Relaxed point defects in LiBC (I4/mcm)

Each is one defect in a periodic cell, named by the atoms that it adds and removes. Nearby atoms may have rearranged, and its site needn't be the most stable one. Unless it was free, the lattice is the bulk crystal's, which may come from another functional.

One C vacancy (B32C31Li32, charge +4), loosely relaxed in r2SCAN+rVV10:
95
Lattice="5.3703 5.3703 -7.3409 5.3703 5.3703 7.3409 5.3703 -5.3703 -7.3409" pbc="T T T"
Li 10.739 0.002 -12.078
B 10.017 1.924 -11.061
B 8.877 -0.765 -11.01
C 8.933 0.843 -11.039
C 11.617 1.867 -11.009
Li 8.17 -0.037 -9.2
Li 10.595 2.662 -9.184
Li 7.85 2.749 -8.92
Li 13.287 2.638 -8.81
B 6.055 1.923 -7.372
C 6.156 3.513 -7.39
B 7.237 4.566 -7.371
B 5.889 -3.995 -7.335
C 8.918 -0.891 -7.276
B 7.517 -0.53 -7.29
B 8.76 0.735 -7.297
C 7.126 0.868 -7.305
C 9.823 1.827 -7.311
B 11.444 1.86 -7.345
B 9.88 3.438 -7.328
C 11.494 3.48 -7.342
C 8.824 4.542 -7.348
C 14.203 4.527 -7.263
B 12.585 4.56 -7.302
Li 10.614 5.401 -5.937
Li 7.956 2.806 -5.757
Li 5.519 -2.542 -5.6
Li 5.304 2.705 -5.526
Li 10.704 2.677 -5.486
Li 13.324 5.337 -5.46
Li 7.926 5.509 -5.527
Li 8.09 0.038 -5.379
Li 5.429 0.039 -4.518
B 8.874 4.607 -3.771
C 4.578 -1.841 -3.711
C 3.566 0.842 -3.681
B 4.642 1.923 -3.682
C 6.256 1.877 -3.7
C 11.614 1.867 -3.686
C 4.579 3.531 -3.667
B 6.186 3.475 -3.692
C 9.945 3.533 -3.655
B 11.557 3.475 -3.678
C 7.26 4.559 -3.692
C 8.938 6.215 -3.741
B 10.015 7.296 -3.709
B 6.188 -1.901 -3.631
B 3.503 -0.765 -3.637
C 7.264 -0.82 -3.609
B 8.878 -0.763 -3.604
B 7.329 0.799 -3.591
B 10.012 1.927 -3.622
C 12.635 4.552 -3.592
B 7.326 6.162 -3.638
B 12.704 6.173 -3.626
C 11.626 7.25 -3.632
C 8.932 0.846 -3.54
Li 2.754 2.682 -2.782
Li 10.786 5.42 -2.777
Li 8.089 2.712 -2.648
Li 2.624 0.115 -1.869
Li 5.393 2.654 -1.853
Li 8.269 5.282 -1.884
Li 10.598 8.097 -1.857
Li 8.078 -0.013 -1.772
Li 10.886 2.806 -1.725
Li 5.602 5.295 -1.728
Li 5.347 0.001 -1.39
B 3.43 0.788 -0.022
C 1.825 0.876 -0.037
C 4.529 1.825 -0.037
B 6.151 1.892 -0.029
C 9.872 1.862 0.032
B 9.394 3.252 0.002
B 4.607 3.41 -0.012
C 6.183 3.503 -0.048
B 7.228 4.587 -0.039
C 8.9 4.556 -0.035
C 7.182 6.181 -0.035
B 8.797 6.158 -0.032
C 9.839 7.249 -0.038
B 9.916 8.857 -0.011
B 8.76 0.722 0.076
C 7.176 0.798 0.051
Li 8.025 8.007 1.359
Li 5.507 5.302 1.648
Li 5.489 2.656 1.815
Li 8.227 5.267 1.816
Li 2.769 2.714 2.73
Li 8.102 2.68 2.685
C 4.583 3.538 3.627
C 7.262 4.557 3.632
B 7.323 6.161 3.585
B 6.186 3.479 3.668
Li 5.419 5.385 4.715

Li in place of one C atom (B32C31Li33, charge +1), relaxed in r2SCAN+rVV10:
96
Lattice="5.3703 5.3703 -7.3409 5.3703 5.3703 7.3409 5.3703 -5.3703 -7.3409" pbc="T T T"
B 10.087 1.935 -10.992
C 11.681 1.89 -10.997
B 8.909 -0.733 -10.93
C 8.998 0.87 -10.947
Li 10.629 2.799 -9.166
Li 7.595 -0.343 -8.987
Li 10.457 0.024 -8.925
Li 13.245 2.659 -8.937
Li 7.955 2.499 -8.718
B 6.09 1.923 -7.365
C 6.133 3.518 -7.388
C 8.806 4.481 -7.354
B 7.177 4.641 -7.371
B 6.341 -3.223 -7.342
B 7.197 -1.659 -7.326
C 8.728 -1.053 -7.315
B 8.66 0.564 -7.312
C 7.113 0.806 -7.315
C 9.793 1.743 -7.309
B 11.397 1.888 -7.342
B 9.839 3.384 -7.308
C 11.491 3.511 -7.318
C 14.248 4.549 -7.307
B 12.625 4.606 -7.317
Li 10.702 5.406 -5.984
Li 8.004 2.463 -5.844
Li 13.356 2.712 -5.845
Li 10.398 -0.042 -5.72
Li 7.573 -0.353 -5.649
Li 8.008 5.291 -5.564
Li 5.423 -2.502 -5.544
Li 5.319 2.698 -5.514
Li 10.732 2.731 -5.482
Li 13.476 5.451 -5.474
Li 5.439 5.427 -4.791
Li 5.443 0.053 -4.237
B 8.92 4.619 -3.788
C 8.979 6.236 -3.803
B 10.039 7.341 -3.771
B 6.273 -1.895 -3.655
C 4.634 -1.817 -3.682
B 8.909 -0.733 -3.723
B 7.392 0.82 -3.687
C 8.996 0.869 -3.667
C 6.3 1.901 -3.72
B 10.081 1.94 -3.655
B 6.227 3.51 -3.708
B 11.64 3.481 -3.657
C 10.002 3.552 -3.659
C 7.31 4.575 -3.745
C 12.689 4.584 -3.66
B 7.388 6.192 -3.708
C 7.32 -0.791 -3.622
B 3.551 -0.745 -3.61
C 3.604 0.87 -3.61
C 11.678 1.894 -3.649
B 4.662 1.973 -3.634
C 4.626 3.565 -3.617
B 12.76 6.192 -3.602
C 11.67 7.272 -3.648
Li 10.799 5.432 -3.065
Li 8.151 2.718 -2.787
Li 2.76 2.514 -2.041
Li 8.113 5.288 -1.901
Li 10.632 8.068 -1.876
Li 2.705 -0.084 -1.821
Li 8.148 0.05 -1.822
Li 5.546 2.726 -1.845
Li 10.761 2.903 -1.771
Li 5.4 0.042 -1.281
B 3.47 0.742 -0.015
B 8.946 0.781 0.025
C 1.9 0.882 -0.021
C 7.288 0.865 0.014
C 4.603 1.765 -0.023
B 6.21 1.925 -0.024
C 10.035 1.959 0.012
B 9.351 3.251 0.006
B 4.541 3.354 -0.009
C 6.126 3.546 -0.032
C 8.78 4.549 -0.029
B 7.131 4.646 -0.039
Li 10.665 5.307 0.035
C 7.134 6.225 -0.046
B 8.702 6.192 -0.031
C 9.818 7.228 -0.027
B 9.922 8.834 -0.019
Li 5.643 2.723 1.806
Li 8.064 5.287 1.84
Li 2.846 2.519 1.973
Li 8.167 2.708 2.865
C 4.627 3.566 3.562
B 6.224 3.516 3.678
C 7.308 4.579 3.697
B 7.385 6.194 3.675
Li 5.472 5.438 4.829

Li in place of one C atom (B32C31Li33, charge +5), loosely relaxed in r2SCAN+rVV10:
96
Lattice="5.3703 5.3703 -7.3409 5.3703 5.3703 7.3409 5.3703 -5.3703 -7.3409" pbc="T T T"
C 8.909 0.845 -11.376
B 8.82 -0.783 -11.344
B 9.965 1.901 -11.011
C 11.569 1.84 -10.863
Li 8.068 -2.611 -10.332
Li 8.718 0.108 -9.505
Li 10.659 2.665 -9.151
Li 7.824 2.884 -8.937
B 7.564 -0.421 -7.751
C 14.215 4.549 -7.681
C 8.968 -0.811 -7.56
C 7.135 0.945 -7.582
B 12.593 4.588 -7.552
B 8.762 0.818 -7.469
C 9.845 1.868 -7.37
B 5.876 -3.982 -7.305
B 11.462 1.881 -7.293
B 6.059 1.98 -7.342
B 9.901 3.472 -7.321
C 11.514 3.508 -7.344
C 6.156 3.562 -7.258
Li 8.025 -2.619 -7.248
B 7.26 4.576 -7.152
C 8.841 4.568 -7.184
Li 13.269 2.832 -5.863
Li 10.855 5.333 -5.866
Li 13.534 5.577 -5.812
Li 7.902 -0.114 -5.714
Li 5.383 -2.648 -5.538
Li 7.891 2.705 -5.49
Li 10.576 2.665 -5.494
Li 5.255 2.751 -5.513
Li 10.73 0.004 -5.376
Li 8.053 5.485 -5.302
Li 5.264 0 -4.733
Li 5.46 5.392 -4.68
C 7.188 -0.844 -3.96
C 12.582 4.533 -3.998
B 8.835 -0.776 -3.902
B 7.27 0.78 -3.891
C 8.877 0.829 -3.876
B 12.678 6.143 -3.908
C 6.198 1.862 -3.788
B 4.591 1.906 -3.685
C 4.524 3.534 -3.735
B 6.141 3.459 -3.661
B 11.498 3.462 -3.745
C 11.602 7.227 -3.728
B 9.997 7.256 -3.719
C 4.522 -1.854 -3.563
B 6.12 -1.906 -3.629
C 11.56 1.847 -3.629
B 9.959 1.904 -3.648
C 9.896 3.512 -3.589
B 8.825 4.581 -3.544
C 8.916 6.195 -3.477
B 3.453 -0.772 -3.42
C 3.521 0.836 -3.437
C 7.22 4.534 -3.43
B 7.289 6.134 -3.395
Li 10.894 5.42 -2.768
Li 10.591 -0.079 -2.475
Li 7.977 2.555 -2.514
Li 7.874 -0.19 -2.101
Li 5.279 2.654 -1.859
Li 10.493 8.008 -1.855
Li 10.804 2.788 -1.798
Li 2.515 0.175 -1.652
Li 8.469 5.225 -1.623
Li 5.199 0.035 -1.546
Li 5.886 5.284 -1.536
Li 7.961 7.907 -1.263
B 8.756 0.748 -0.367
C 7.162 0.825 -0.331
B 6.162 1.922 -0.052
C 9.858 1.881 -0.108
B 4.668 3.496 -0.01
C 6.223 3.522 0.04
B 9.925 8.906 -0.022
C 4.529 1.87 0.053
B 9.408 3.283 0.062
C 9.844 7.283 0.078
B 3.473 0.776 0.156
C 1.814 0.9 0.247
B 7.263 4.606 0.202
C 7.201 6.197 0.19
B 8.816 6.19 0.223
C 8.939 4.577 0.328
Li 5.435 2.677 1.82
Li 8.058 5.4 2.052
Li 8.075 2.783 2.694
Li 2.674 2.622 3.07
C 4.539 3.518 3.558
B 6.138 3.457 3.7
B 7.256 6.135 3.818
C 7.207 4.541 3.898
